Relaxed surfaces of Zr2N3Sm (P63mc)

Miller indices refer to the conventional cell with roughly a = 3.3 Å, c = 16.9 Å. A slab's termination, or an adsorbate's site, needn't be the most stable one. Unless it was free, the lattice is the bulk crystal's, which may come from another functional.

A (10-10) slab (18 N, 6 Sm and 12 Zr atoms), relaxed in RPBE:
36
Lattice="3.3388 0 0 0 16.7926 0 0 0 27.0259" pbc="T T F"
Zr 0 16.777 8.077
N 1.669 1.361 8.672
N 1.669 15.374 8.757
Sm 0 2.906 9.611
Zr 0 14.226 9.817
N 1.669 12.865 10.538
Zr 1.669 0.047 10.702
N 1.669 4.457 10.704
Sm 0 11.277 11.464
N 0 1.393 11.56
N 0 15.39 11.631
Zr 0 5.56 11.759
N 1.669 9.744 12.485
Zr 1.669 14.109 12.538
Sm 1.669 2.786 12.597
N 1.669 6.894 12.573
Zr 0 8.392 13.381
N 0 12.782 13.424
N 0 4.386 13.601
Zr 0 16.788 13.645
Sm 1.669 11.182 14.429
N 1.669 1.348 14.541
Zr 1.669 5.712 14.488
N 1.669 15.29 14.452
Zr 0 13.957 15.267
N 0 6.994 15.395
N 0 9.79 15.466
Sm 0 2.88 15.562
Zr 1.669 8.443 16.324
N 1.669 12.854 16.321
N 1.669 4.469 16.488
Zr 0 5.83 17.209
Sm 0 11.302 17.415
N 1.669 6.977 18.269
N 1.669 9.757 18.354
Zr 0 8.381 18.949

A (10-10) slab with H added as an adsorbate (1 H, 36 N, 12 Sm and 24 Zr atoms), relaxed in RPBE with the first 40 atoms held:
73
Lattice="6.6776 0 0 0 16.7926 0 0 0 27.0259" pbc="T T F"
Zr 0 16.777 6.827
Zr 3.339 16.777 6.827
N 1.669 1.361 7.422
N 5.008 1.361 7.422
N 1.669 15.374 7.507
N 5.008 15.374 7.507
Sm 0 2.906 8.361
Sm 3.339 2.906 8.361
Zr 0 14.226 8.567
Zr 3.339 14.226 8.567
N 1.669 12.865 9.288
N 5.008 12.865 9.288
Zr 1.669 0.047 9.452
Zr 5.008 0.047 9.452
N 1.669 4.457 9.454
N 5.008 4.457 9.454
Sm 0 11.277 10.214
Sm 3.339 11.277 10.214
N 0 1.393 10.31
N 3.339 1.393 10.31
N 0 15.39 10.381
N 3.339 15.39 10.381
Zr 0 5.56 10.509
Zr 3.339 5.56 10.509
N 1.669 9.744 11.235
N 5.008 9.744 11.235
Sm 1.669 2.786 11.347
Sm 5.008 2.786 11.347
N 1.669 6.894 11.323
N 5.008 6.894 11.323
Zr 1.669 14.109 11.288
Zr 5.008 14.109 11.288
Zr 0 8.392 12.131
Zr 3.339 8.392 12.131
N 0 12.782 12.174
N 3.339 12.782 12.174
N 0 4.386 12.351
N 3.339 4.386 12.351
Zr 0 16.788 12.395
Zr 3.339 16.788 12.395
Zr 1.669 5.722 13.238
Zr 5.008 5.719 13.233
Sm 1.669 11.176 13.176
Sm 5.008 11.182 13.174
N 1.669 15.29 13.208
N 5.008 15.29 13.207
N 1.669 1.353 13.3
N 5.008 1.354 13.3
Zr 0 13.959 14.017
Zr 3.338 13.959 14.017
N 3.349 6.997 14.146
N 6.667 6.997 14.146
N 3.35 9.783 14.216
N 6.666 9.783 14.216
Sm 0.001 2.875 14.31
Sm 3.338 2.875 14.311
Zr 1.67 8.442 15.069
Zr 5.008 8.446 15.08
N 1.669 12.848 15.076
N 5.008 12.852 15.074
N 1.669 4.476 15.241
N 5.008 4.473 15.245
Zr 3.345 5.844 15.956
Zr 6.671 5.844 15.956
Sm 3.345 11.284 16.152
Sm 6.671 11.284 16.152
N 1.67 6.976 16.954
N 5.008 6.983 17.046
N 1.67 9.755 17.023
N 5.008 9.735 17.129
Zr 0.083 8.377 17.765
Zr 3.26 8.377 17.765
H 1.671 8.327 19.211
